Relaxed crystal structures

Ba5GeO3 (Cmcm), relaxed in r2SCAN:
{"group": "Cmcm", "cell": {"a": 4.105, "b": 13.426, "c": 17.353}, "sites": [["Ba", "4c", 0, 0.2143, 0.25], ["Ba", "8f", 0, 0.3575, 0.552], ["Ba", "8f", 0, 0.0941, 0.6278], ["Ge", "4c", 0, 0.5298, 0.25], ["O", "4a", 0, 0, 0], ["O", "8f", 0, 0.2712, 0.0902]]}

Ba5GeO3 (C2/c), no spin, relaxed in r2SCAN:
{"group": "C2/c", "cell": {"a": 11.351, "b": 6.355, "c": 14.758, "beta": 99.53}, "sites": [["Ba", "4e", 0, 0.03, 0.25], ["Ba", "8f", 0.1281, 0.5301, 0.1304], ["Ba", "8f", 0.2041, 0.5302, 0.3691], ["Ge", "4a", 0, 0, 0], ["O", "4e", 0, 0.6028, 0.25], ["O", "8f", 0.2106, 0.2308, 0.2555]]}

Ba4GeSiO4 (Pmn21), relaxed in r2SCAN:
{"group": "Pmn2_1", "cell": {"a": 5.709, "b": 7.871, "c": 10.154}, "sites": [["Ba", "2a", 0, 0.4297, 0.417], ["Ba", "2a", 0, 0.8937, 0.0945], ["Ba", "2a", 0, 0.7475, 0.695], ["Ba", "2a", 0, 0.2259, 0.8283], ["Si", "2a", 0, 0.9949, 0.431], ["Ge", "2a", 0, 0.4903, 0.0946], ["O", "2a", 0, 0.7877, 0.419], ["O", "2a", 0, 0.0576, 0.5863], ["O", "4b", 0.2378, 0.0691, 0.3629]]}

Ra3BaSi2O4 (Pmn21), relaxed in r2SCAN:
{"group": "Pmn2_1", "cell": {"a": 5.793, "b": 8.029, "c": 10.378}, "sites": [["Ra", "2a", 0, 0.4249, 0.417], ["Ra", "2a", 0, 0.9014, 0.0866], ["Ba", "2a", 0, 0.7591, 0.6863], ["Ra", "2a", 0, 0.2406, 0.8213], ["Si", "2a", 0, 0.9903, 0.4201], ["Si", "2a", 0, 0.4915, 0.0958], ["O", "2a", 0, 0.7865, 0.4198], ["O", "2a", 0, 0.0608, 0.5699], ["O", "4b", 0.234, 0.0583, 0.3492]]}

Ra3BaSi2O4 (P21/m), no spin, relaxed in r2SCAN:
{"group": "P2_1/m", "cell": {"a": 7.881, "b": 5.807, "c": 10.564, "beta": 90.44}, "sites": [["Ra", "2e", 0.6572, 0.25, 0.4182], ["Ra", "2e", 0.1711, 0.25, 0.0871], ["Ba", "2e", 0.0003, 0.25, 0.681], ["Ra", "2e", 0.5037, 0.25, 0.813], ["Si", "2e", 0.2172, 0.25, 0.4168], ["Si", "2e", 0.7423, 0.25, 0.0951], ["O", "2e", 0.0104, 0.25, 0.4276], ["O", "2e", 0.3036, 0.25, 0.5605], ["O", "4f", 0.2822, 0.0188, 0.3427]]}

Ra3BaSi2O4 (P21/m), relaxed in r2SCAN:
{"group": "P2_1/m", "cell": {"a": 7.881, "b": 5.807, "c": 10.564, "beta": 90.43}, "sites": [["Ra", "2e", 0.6572, 0.25, 0.4182], ["Ra", "2e", 0.1712, 0.25, 0.0871], ["Ba", "2e", 0.0003, 0.25, 0.681], ["Ra", "2e", 0.5037, 0.25, 0.8131], ["Si", "2e", 0.2172, 0.25, 0.4169], ["Si", "2e", 0.7423, 0.25, 0.095], ["O", "2e", 0.0104, 0.25, 0.4277], ["O", "2e", 0.3036, 0.25, 0.5605], ["O", "4f", 0.2823, 0.0188, 0.3428]]}
